Relaxed surfaces of BiCoO3 (Pnma)

Miller indices refer to the conventional cell with roughly a = 5.5 Å, b = 7.6 Å, c = 5.4 Å. A slab's termination, or an adsorbate's site, needn't be the most stable one. Unless it was free, the lattice is the bulk crystal's, which may come from another functional.

A (010) slab with Bi4O4 beyond the crystal's formula (16 Bi, 12 Co and 40 O atoms, net moment 4 μB), relaxed in r2SCAN+rVV10:
68
Lattice="5.299 0 0 0 10.8065 0 0 0 28.952" pbc="T T F"
O 3.101 2.59 8.781
O 4.848 5.291 8.781
O 3.101 7.993 8.78
O 4.847 10.695 8.781
Bi 2.672 0.367 8.872
Bi 5.276 3.069 8.872
Bi 2.672 5.771 8.872
Bi 5.276 8.472 8.872
O 1.053 1.624 10.271
O 1.596 4.325 10.271
O 1.053 7.027 10.27
O 1.597 9.729 10.271
Co 5.277 0.013 10.626
Co 2.672 2.715 10.627
Co 5.277 5.416 10.627
Co 2.672 8.118 10.626
O 3.589 0.993 10.781
O 4.359 3.694 10.781
O 3.59 6.397 10.781
O 4.359 9.098 10.781
O 0.428 0.081 12.549
O 2.222 2.782 12.549
O 0.428 5.485 12.549
O 2.222 8.187 12.549
Bi 0.018 2.398 12.64
Bi 2.632 5.099 12.641
Bi 0.018 7.801 12.641
Bi 2.632 10.503 12.639
O 3.66 1.051 14.249
O 4.288 3.753 14.248
O 3.66 6.455 14.248
O 4.289 9.156 14.25
Co 0 0 14.476
Co 2.649 2.702 14.476
Co 0 5.403 14.476
Co 2.649 8.105 14.476
O 1.011 1.65 14.704
O 1.639 4.352 14.703
O 1.01 7.053 14.702
O 1.639 9.755 14.704
Bi 2.667 0.304 16.311
Bi 5.281 3.005 16.312
Bi 2.667 5.707 16.313
Bi 5.281 8.409 16.311
O 3.077 2.621 16.403
O 4.871 5.322 16.403
O 3.077 8.023 16.403
O 4.871 10.725 16.403
O 0.94 1.709 18.171
O 1.71 4.41 18.171
O 0.94 7.112 18.171
O 1.709 9.813 18.171
Co 2.627 2.688 18.325
Co 0.022 5.39 18.326
Co 2.627 8.092 18.326
Co 0.022 10.793 18.325
O 3.703 1.078 18.681
O 4.246 3.779 18.681
O 3.702 6.481 18.681
O 4.246 9.183 18.682
Bi 0.023 2.334 20.08
Bi 2.627 5.036 20.08
Bi 0.023 7.738 20.08
Bi 2.627 10.439 20.08
O 0.451 0.112 20.171
O 2.198 2.813 20.171
O 0.452 5.515 20.171
O 2.198 8.217 20.172

A (010) slab with Bi4O2 beyond the crystal's formula (16 Bi, 12 Co and 38 O atoms), relaxed in r2SCAN+rVV10:
66
Lattice="5.4033 0 0 0 10.598 0 0 0 25.7651" pbc="T T F"
O 5.293 5.545 7.183
O 2.62 7.436 7.224
O 5.293 0.423 7.261
O 2.578 2.122 7.254
Bi 0.349 2.586 7.325
Bi 3.08 5.229 7.286
Bi 3.089 10.516 7.349
Bi 0.396 7.692 7.511
O 4.269 3.604 8.723
O 1.639 4.243 8.75
O 4.342 9.054 8.793
O 1.664 9.577 8.847
Co 0.023 0.008 9.093
Co 2.712 2.574 9.072
Co 0.025 5.368 9.061
Co 2.639 7.862 9.075
O 3.673 6.207 9.191
O 3.699 0.928 9.262
O 0.993 1.696 9.263
O 2.782 3.072 10.985
O 0.073 4.899 10.982
Bi 2.391 5.269 10.992
O 2.813 8.313 10.987
O 0.108 10.158 11.006
Bi 2.421 10.551 11.03
Bi 5.108 2.672 11.056
Bi 5.081 7.956 11.057
O 3.788 1.035 12.645
O 1.074 1.611 12.644
O 3.785 6.358 12.58
O 1.033 6.961 12.734
Co 2.702 2.649 12.883
Co 5.397 5.308 12.876
Co 2.702 7.948 12.883
Co 0.007 10.589 12.889
O 4.37 8.936 13.031
O 4.33 3.688 13.121
O 1.615 4.264 13.12
O 1.619 9.539 13.185
Bi 0.295 2.627 14.709
Bi 2.982 5.346 14.735
Bi 0.322 7.941 14.708
Bi 3.012 0.03 14.773
O 5.33 0.4 14.784
O 2.621 2.227 14.78
O 5.296 5.739 14.759
O 2.59 7.584 14.778
O 4.411 3.603 16.502
O 1.704 4.371 16.503
O 1.73 9.69 16.574
Co 2.691 2.725 16.693
Co 5.38 5.291 16.673
Co 2.765 8.035 16.69
Co 5.378 10.529 16.704
O 3.739 6.32 16.918
O 3.764 1.056 17.015
O 1.135 1.695 17.042
O 1.061 6.843 16.972
Bi 5.007 8.205 18.254
Bi 5.054 2.713 18.44
Bi 2.314 5.381 18.416
Bi 2.323 0.07 18.479
O 2.826 3.177 18.511
O 0.11 4.876 18.504
O 2.783 8.461 18.541
O 0.111 10.352 18.582

A (010) slab with Bi4O2 beyond the crystal's formula (16 Bi, 12 Co and 38 O atoms, net moment 4 μB), relaxed in r2SCAN+rVV10:
66
Lattice="5.4033 0 0 0 10.598 0 0 0 25.7651" pbc="T T F"
O 5.29 0.445 7.231
O 2.576 2.123 7.217
O 5.305 5.611 7.162
O 2.592 7.448 7.187
Bi 0.353 2.608 7.296
Bi 3.087 5.246 7.276
Bi 3.084 10.537 7.319
Bi 0.378 7.756 7.411
O 4.264 3.607 8.682
O 1.636 4.212 8.698
O 4.357 9.071 8.747
O 1.65 9.603 8.809
Co 2.712 2.585 9.04
Co 0.023 0.021 9.062
Co 0.034 5.36 9.055
Co 2.618 7.877 9.052
O 3.696 0.933 9.239
O 0.988 1.702 9.237
O 3.659 6.218 9.174
O 2.78 3.074 10.952
O 0.068 4.894 10.974
Bi 2.401 5.264 11.027
O 2.813 8.32 10.971
O 0.097 10.162 10.976
Bi 2.418 10.56 11.027
Bi 5.104 2.673 11.064
Bi 5.076 7.967 11.058
O 3.765 6.344 12.598
O 3.775 1.015 12.653
O 1.062 1.626 12.651
O 1.021 6.975 12.74
Co 2.702 2.649 12.883
Co 5.399 5.308 12.882
Co 2.702 7.948 12.883
Co 0.004 10.589 12.884
O 4.383 8.922 13.025
O 4.341 3.673 13.114
O 1.628 4.284 13.112
O 1.639 9.553 13.167
Bi 3.002 0.035 14.739
Bi 0.299 2.626 14.702
Bi 2.985 5.337 14.738
Bi 0.327 7.93 14.707
O 5.335 0.405 14.791
O 2.623 2.225 14.813
O 5.306 5.735 14.789
O 2.59 7.577 14.794
O 4.416 3.597 16.528
O 1.707 4.366 16.526
O 1.744 9.679 16.591
Co 2.691 2.714 16.725
Co 5.38 5.278 16.703
Co 2.785 8.019 16.713
Co 5.369 10.537 16.71
O 3.753 6.294 16.956
O 1.046 6.826 17.018
O 3.767 1.087 17.067
O 1.14 1.692 17.083
Bi 2.319 5.36 18.446
Bi 5.026 8.141 18.354
Bi 2.317 0.053 18.49
Bi 5.05 2.691 18.469
O 2.827 3.176 18.548
O 0.113 4.854 18.534
O 2.811 8.449 18.578
O 0.099 10.286 18.603

A (010) slab with Bi4O2 beyond the crystal's formula (16 Bi, 12 Co and 38 O atoms), relaxed in r2SCAN+rVV10:
66
Lattice="5.4033 0 0 0 10.598 0 0 0 25.7651" pbc="T T F"
Bi 3.084 0.072 7.238
O 5.293 0.469 7.162
O 2.607 2.224 7.176
O 5.285 5.795 7.212
Bi 0.367 2.661 7.273
Bi 0.494 7.951 7.313
Bi 3.026 5.477 7.362
O 4.331 8.938 8.562
O 4.329 3.726 8.674
O 1.631 4.261 8.665
O 1.654 9.542 8.661
Co 2.713 7.866 8.926
Co 0.013 0.025 9.005
Co 2.722 2.638 9.027
Co 0.02 5.319 9.041
O 3.7 0.929 9.161
O 1.001 1.714 9.163
O 1.019 6.979 9.229
O 3.727 6.248 9.261
O 0.082 10.17 10.931
Bi 5.099 2.661 11.047
O 2.787 3.075 10.957
O 0.092 4.858 10.968
O 2.804 8.374 10.991
Bi 2.395 10.551 11.011
Bi 2.395 5.283 11.093
Bi 5.085 7.962 11.055
O 3.747 1.008 12.642
O 1.045 1.648 12.667
O 3.764 6.313 12.668
O 1.047 6.933 12.662
Co -0.001 0.008 12.868
Co 2.702 2.649 12.883
Co 0.001 5.291 12.897
Co 2.702 7.948 12.883
O 4.358 3.651 13.098
O 1.656 4.291 13.123
O 4.356 8.964 13.103
O 1.64 9.584 13.097
Bi 3.008 0.016 14.672
Bi 0.305 2.638 14.718
Bi 0.318 7.935 14.711
O 5.311 0.441 14.797
O 2.616 2.224 14.808
Bi 3.008 5.346 14.754
O 5.322 5.726 14.834
O 2.599 7.523 14.774
O 4.385 8.918 16.536
O 1.676 9.649 16.504
O 4.402 3.585 16.603
O 1.703 4.37 16.604
Co 2.681 2.661 16.738
Co 5.383 10.578 16.724
Co 5.39 5.274 16.76
Co 2.69 8.031 16.839
O 3.773 1.038 17.1
O 1.074 1.573 17.091
O 3.75 6.355 17.104
O 1.072 6.959 17.203
Bi 2.377 10.42 18.403
Bi 5.037 2.638 18.493
Bi 2.319 5.227 18.527
Bi 4.91 7.946 18.452
O 2.796 3.075 18.589
O 0.11 4.83 18.603
O 0.118 10.102 18.553

A (010) slab with Bi4O2 beyond the crystal's formula (16 Bi, 12 Co and 38 O atoms, net moment 4 μB), relaxed in r2SCAN+rVV10:
66
Lattice="5.4033 0 0 0 10.598 0 0 0 25.7651" pbc="T T F"
O 5.286 0.484 7.141
O 2.591 2.247 7.102
Bi 3.082 0.09 7.237
Bi 0.363 2.655 7.198
O 5.284 5.828 7.181
Bi 3.037 5.468 7.293
Bi 0.48 7.994 7.306
O 4.296 8.89 8.514
O 4.321 3.769 8.56
O 1.634 4.321 8.586
O 1.668 9.48 8.637
Co 2.733 7.83 8.887
Co 0.028 0.06 9.014
Co 2.706 2.694 8.962
Co 0.019 5.329 8.989
O 3.635 0.994 9.135
O 1.015 1.832 9.121
O 3.742 6.209 9.238
O 1.005 6.962 9.203
O 2.797 3.105 10.848
O 0.092 4.847 10.916
O 0.072 10.18 10.945
Bi 5.087 2.654 11.049
O 2.807 8.388 11.002
Bi 2.405 10.566 11.034
Bi 2.395 5.277 11.06
Bi 5.084 7.975 11.051
O 3.76 0.97 12.663
O 1.032 1.64 12.679
O 3.746 6.305 12.656
O 1.028 6.965 12.661
Co 2.702 2.649 12.883
Co 0.001 5.306 12.878
Co 2.702 7.948 12.883
Co 5.402 10.591 12.887
O 4.371 3.659 13.086
O 1.643 4.329 13.103
O 4.375 8.932 13.104
O 1.657 9.592 13.109
Bi 3.008 0.022 14.705
Bi 0.316 2.645 14.716
Bi 2.998 5.331 14.732
Bi 0.32 7.922 14.714
O 5.312 0.452 14.849
O 5.331 5.717 14.82
O 2.597 7.509 14.763
O 2.606 2.194 14.918
O 1.661 9.688 16.527
O 4.388 3.467 16.644
O 1.768 4.305 16.631
O 4.398 8.935 16.562
Co 2.697 2.605 16.803
Co 5.375 5.239 16.752
Co 5.384 10.568 16.776
Co 2.67 8.067 16.878
O 3.735 6.417 17.128
O 3.769 0.978 17.18
O 1.082 1.53 17.206
O 1.107 7.007 17.251
Bi 2.321 5.209 18.528
Bi 4.923 7.903 18.459
Bi 2.366 10.429 18.472
Bi 5.041 2.644 18.567
O 0.117 4.815 18.624
O 0.119 10.069 18.584
O 2.813 3.052 18.663

A (010) slab (12 Bi, 12 Co and 36 O atoms), relaxed in r2SCAN+rVV10:
60
Lattice="5.4033 0 0 0 10.598 0 0 0 25.7651" pbc="T T F"
O 2.867 8.425 7.246
Bi 2.38 0.021 7.336
Bi 5.083 7.942 7.334
O 0.176 10.148 7.267
O 1.225 1.521 8.691
O 3.932 6.436 8.65
O 3.762 1.019 8.892
O 1.061 6.929 8.862
Co 2.739 7.941 9.048
Co 0.043 0.016 9.071
Co 5.367 5.359 9.223
O 4.398 8.964 9.243
Co 2.666 2.588 9.257
O 1.71 9.6 9.252
O 4.147 3.85 9.53
O 1.438 4.082 9.547
Bi 0.143 2.722 10.906
Bi 2.854 5.249 10.942
O 5.304 0.323 11.022
O 2.565 2.114 11.042
O 5.246 5.811 10.999
O 2.599 7.651 10.982
Bi 0.326 8.018 11.026
Bi 3.027 10.51 10.997
O 4.182 3.819 12.446
O 1.5 4.145 12.514
O 1.594 9.511 12.602
O 4.302 9.028 12.677
Co 5.36 5.293 12.846
Co 0.043 0.006 12.919
Co 2.702 2.649 12.883
Co 2.702 7.948 12.883
O 1.101 6.869 13.088
O 3.809 6.386 13.163
O 3.903 1.154 13.251
O 1.221 1.48 13.319
O 2.839 3.185 14.723
O 0.099 4.976 14.744
Bi 5.077 7.879 14.739
Bi 2.549 0.05 14.824
Bi 2.376 5.387 14.769
O 2.804 8.246 14.783
O 0.157 10.086 14.766
Bi 5.261 2.577 14.859
O 3.966 1.217 16.218
O 1.256 1.449 16.235
Co 2.737 2.711 16.508
O 3.694 6.297 16.513
O 1.005 6.933 16.522
Co 0.036 10.538 16.542
Co 5.36 5.283 16.694
Co 2.664 7.956 16.717
O 1.641 4.28 16.873
O 4.342 8.968 16.904
O 4.178 3.778 17.074
O 1.472 9.461 17.115
Bi 3.023 5.278 18.429
Bi 0.32 7.955 18.431
O 5.227 5.749 18.498
O 2.537 7.472 18.519

A (010) slab with Bi4O8 beyond the crystal's formula (16 Bi, 12 Co and 44 O atoms), relaxed in r2SCAN+rVV10:
72
Lattice="7.568 0 0 0.1474 7.5666 0 0 0 30.115" pbc="T T F"
O 5.696 7.36 7.086
O 5.284 1.165 7.422
Bi 5.911 6.175 8.823
Bi 5.932 2.161 9.267
Bi 2.199 2.16 9.426
O 0.364 3.408 9.399
O 3.503 4.003 9.417
O 7.031 0.217 9.477
Bi 2.217 5.868 9.533
O 4.14 7.139 9.471
O 1.867 0.307 10.826
O 4.162 1.865 10.839
O 0.566 5.649 11.036
O 5.757 4.272 11.06
Co 0.085 3.748 11.222
Co 3.871 3.779 11.241
Co 7.499 0.013 11.264
Co 3.955 7.548 11.271
O 1.982 3.253 11.374
O 3.414 5.67 11.444
O 7.135 1.901 11.461
O 5.809 7.263 11.698
Bi 5.606 5.415 13.057
O 3.529 0.381 13.167
Bi 5.539 1.649 13.174
O 4.177 3.53 13.161
O 7.461 4.131 13.17
Bi 1.801 5.496 13.209
O 0.536 7.363 13.169
Bi 1.735 1.725 13.264
O 7.253 1.898 14.791
O 1.967 3.439 14.79
O 3.526 5.688 14.795
O 5.83 7.197 14.804
Co 0 0 15.058
Co 3.784 0 15.058
Co 0.074 3.783 15.058
Co 3.858 3.783 15.058
O 1.885 0.37 15.311
O 4.189 1.878 15.32
O 5.749 4.128 15.325
O 0.462 5.668 15.324
O 7.179 0.203 16.946
Bi 5.915 2.07 16.906
O 0.255 3.436 16.945
Bi 5.981 5.842 16.851
Bi 2.176 5.917 16.941
O 4.186 7.185 16.948
O 3.539 4.036 16.954
Bi 2.11 2.151 17.058
O 1.906 0.304 18.417
O 4.301 1.897 18.671
O 5.733 4.314 18.741
O 0.58 5.666 18.654
Co 3.76 0.018 18.844
Co 3.844 3.788 18.874
Co 7.631 3.819 18.893
Co 0.217 7.553 18.851
O 7.149 1.917 19.079
O 1.958 3.295 19.056
O 3.554 5.702 19.276
O 5.848 7.259 19.289
O 3.576 0.428 20.644
Bi 5.499 1.699 20.582
O 0.685 7.35 20.638
O 4.213 3.564 20.698
O 7.351 4.159 20.716
Bi 5.517 5.407 20.689
Bi 1.783 5.406 20.848
Bi 1.804 1.391 21.292
O 2.432 6.401 22.693
O 2.02 0.206 23.029

A (010) slab with Co4O6 beyond the crystal's formula (12 Bi, 16 Co and 42 O atoms), relaxed in r2SCAN+rVV10:
70
Lattice="5.299 0 0 0 10.8065 0 0 0 26.3466" pbc="T T F"
O 1.195 1.4 7.372
O 1.587 6.574 7.475
Co 2.634 2.587 7.614
Co 2.682 8.13 7.608
O 1.3 9.254 7.617
O 1.319 3.998 7.671
O 3.993 4.032 7.715
Co 0.07 5.444 7.669
Co 0.106 10.667 7.723
O 3.934 1.196 7.795
O 4.077 6.863 7.881
O 4.002 9.38 8.091
Bi 0.046 2.608 8.993
Bi 2.661 5.323 9.009
Bi 2.742 0.077 9.39
O 2.354 2.457 9.434
Bi 5.29 8.016 9.402
O 0.381 0.188 9.512
O 0.388 5.634 9.465
O 3.828 6.763 10.853
O 4.074 9.324 10.918
O 4.211 3.832 11.012
O 3.727 1.112 11.142
Co 5.256 0.012 11.335
Co 2.678 2.764 11.284
Co 5.232 5.439 11.262
Co 2.675 8.149 11.391
O 1.442 4.197 11.603
O 1.186 6.942 11.642
O 1.167 1.483 11.689
O 1.471 9.623 11.664
Bi 0.068 2.971 13.037
O 4.864 5.284 13.137
Bi 2.525 0.256 13.17
O 3.073 2.619 13.151
Bi 2.525 5.659 13.177
O 3.073 8.022 13.196
O 4.864 10.687 13.21
Bi 0.068 8.374 13.31
O 1.186 1.539 14.705
O 1.471 4.219 14.683
O 1.167 6.886 14.657
O 1.442 9.601 14.744
Co 2.675 2.746 14.955
Co 5.256 5.416 15.012
Co 5.232 0.036 15.085
Co 2.678 8.167 15.062
O 3.727 6.516 15.205
O 4.211 9.235 15.335
O 4.074 3.92 15.428
O 3.828 1.359 15.494
O 0.381 5.591 16.835
O 0.388 0.231 16.881
Bi 5.29 2.613 16.945
O 2.354 7.86 16.913
Bi 2.742 5.48 16.957
Bi 2.661 10.727 17.337
Bi 0.046 8.011 17.354
O 4.002 3.976 18.256
O 4.077 1.46 18.465
Co 0.106 5.263 18.623
O 3.934 6.599 18.551
O 3.993 9.435 18.632
Co 0.07 0.041 18.677
Co 2.682 2.727 18.739
O 1.3 3.851 18.73
Co 2.634 7.99 18.732
O 1.319 9.401 18.675
O 1.587 1.171 18.872
O 1.195 6.803 18.974

A (010) slab with Co4O6 beyond the crystal's formula (12 Bi, 16 Co and 42 O atoms), relaxed in r2SCAN+rVV10:
70
Lattice="5.299 0 0 0 10.8065 0 0 0 26.3466" pbc="T T F"
O 1.148 1.473 7.344
O 1.552 9.552 7.492
Co 2.614 2.595 7.604
O 1.341 4.047 7.644
O 1.524 6.68 7.562
Co 2.664 8.155 7.635
O 3.999 4.046 7.716
Co 0.045 5.451 7.675
Co 0.136 10.677 7.706
O 3.897 1.192 7.779
O 4.026 6.826 7.946
O 4.101 9.343 8.066
Bi 0.041 2.62 8.982
Bi 2.646 5.314 9.038
Bi 2.761 0.034 9.329
O 2.33 2.457 9.425
O 0.386 0.227 9.492
O 0.367 5.566 9.48
Bi 5.281 7.949 9.459
O 3.84 6.749 10.863
O 4.066 9.309 10.899
O 4.203 3.799 11.034
O 3.714 1.089 11.124
Co 2.666 2.733 11.28
Co 5.228 5.403 11.284
Co 5.257 10.805 11.312
Co 2.666 8.134 11.386
O 1.433 4.168 11.621
O 1.184 6.913 11.637
O 1.464 9.607 11.638
O 1.155 1.467 11.689
Bi 0.057 2.945 13.041
Bi 2.523 0.23 13.145
O 3.06 2.588 13.152
O 4.859 5.26 13.16
Bi 2.523 5.634 13.201
O 3.06 7.991 13.195
O 4.859 10.663 13.186
Bi 0.057 8.348 13.306
O 1.184 1.51 14.71
O 1.464 4.204 14.709
O 1.155 6.871 14.657
O 1.433 9.572 14.726
Co 2.666 2.731 14.961
Co 5.257 5.401 15.035
Co 5.228 0 15.063
Co 2.666 8.136 15.067
O 3.714 6.492 15.223
O 4.203 9.202 15.313
O 4.066 3.905 15.448
O 3.84 1.346 15.484
O 0.367 0.163 16.867
Bi 5.281 2.546 16.888
O 0.386 5.63 16.855
O 2.33 7.86 16.922
Bi 2.761 5.437 17.018
Bi 2.646 10.718 17.309
Bi 0.041 8.023 17.365
O 4.101 3.94 18.281
O 4.026 1.423 18.401
Co 0.136 5.274 18.64
O 3.897 6.595 18.567
O 3.999 9.449 18.63
Co 0.045 0.048 18.671
Co 2.664 2.751 18.712
Co 2.614 7.999 18.743
O 1.341 9.451 18.702
O 1.524 1.276 18.785
O 1.552 4.149 18.855
O 1.148 6.877 19.002

A (010) slab with Co4O6 beyond the crystal's formula (12 Bi, 16 Co and 42 O atoms, net moment 23.3 μB), relaxed in r2SCAN+rVV10:
70
Lattice="5.299 0 0 0 10.8065 0 0 0 26.3466" pbc="T T F"
O 1.337 1.346 7.264
Co 2.614 2.598 7.361
O 1.325 3.991 7.444
Co 0.017 5.38 7.429
O 3.904 3.943 7.498
Co 2.722 8.104 7.531
O 1.486 9.364 7.507
Co 0.137 10.684 7.513
O 1.536 6.729 7.563
O 3.947 1.276 7.676
O 4.024 6.807 7.792
O 4.039 9.335 7.882
Bi 2.591 5.202 8.977
Bi 0.016 2.631 9.083
Bi 2.741 0.127 9.258
Bi 5.272 7.873 9.375
O 0.358 0.302 9.492
O 2.308 2.595 9.463
O 0.349 5.442 9.453
O 3.798 6.735 10.762
O 4.111 9.297 10.837
O 4.24 3.78 11.028
O 3.692 1.114 11.086
Co 5.27 0.049 11.285
Co 2.651 2.738 11.298
Co 5.271 5.407 11.261
Co 2.687 8.156 11.34
O 1.154 6.982 11.528
O 1.523 9.684 11.554
O 1.122 1.534 11.705
O 1.473 4.218 11.651
Bi 2.542 0.251 13.123
Bi 0.058 2.991 13.101
O 3.071 2.637 13.179
O 4.848 5.294 13.169
Bi 2.542 5.654 13.223
O 3.071 8.04 13.167
Bi 0.058 8.394 13.245
O 4.848 10.697 13.178
O 1.122 6.937 14.642
O 1.473 9.622 14.695
O 1.154 1.579 14.819
O 1.523 4.281 14.793
Co 2.687 2.753 15.006
Co 2.651 8.141 15.048
Co 5.271 0.004 15.086
Co 5.27 5.452 15.062
O 3.692 6.517 15.261
O 4.24 9.183 15.319
O 4.111 3.894 15.51
O 3.798 1.332 15.585
O 0.349 0.038 16.894
O 0.358 5.706 16.854
O 2.308 7.999 16.883
Bi 5.272 2.47 16.972
Bi 2.741 5.53 17.088
Bi 0.016 8.034 17.264
Bi 2.591 10.605 17.37
O 4.039 3.932 18.464
O 4.024 1.404 18.555
O 3.947 6.679 18.671
O 1.536 1.326 18.784
Co 2.722 2.701 18.816
O 1.486 3.961 18.839
Co 0.137 5.281 18.834
O 3.904 9.346 18.849
O 1.325 9.395 18.902
Co 0.017 10.783 18.918
Co 2.614 8.001 18.985
O 1.337 6.749 19.082
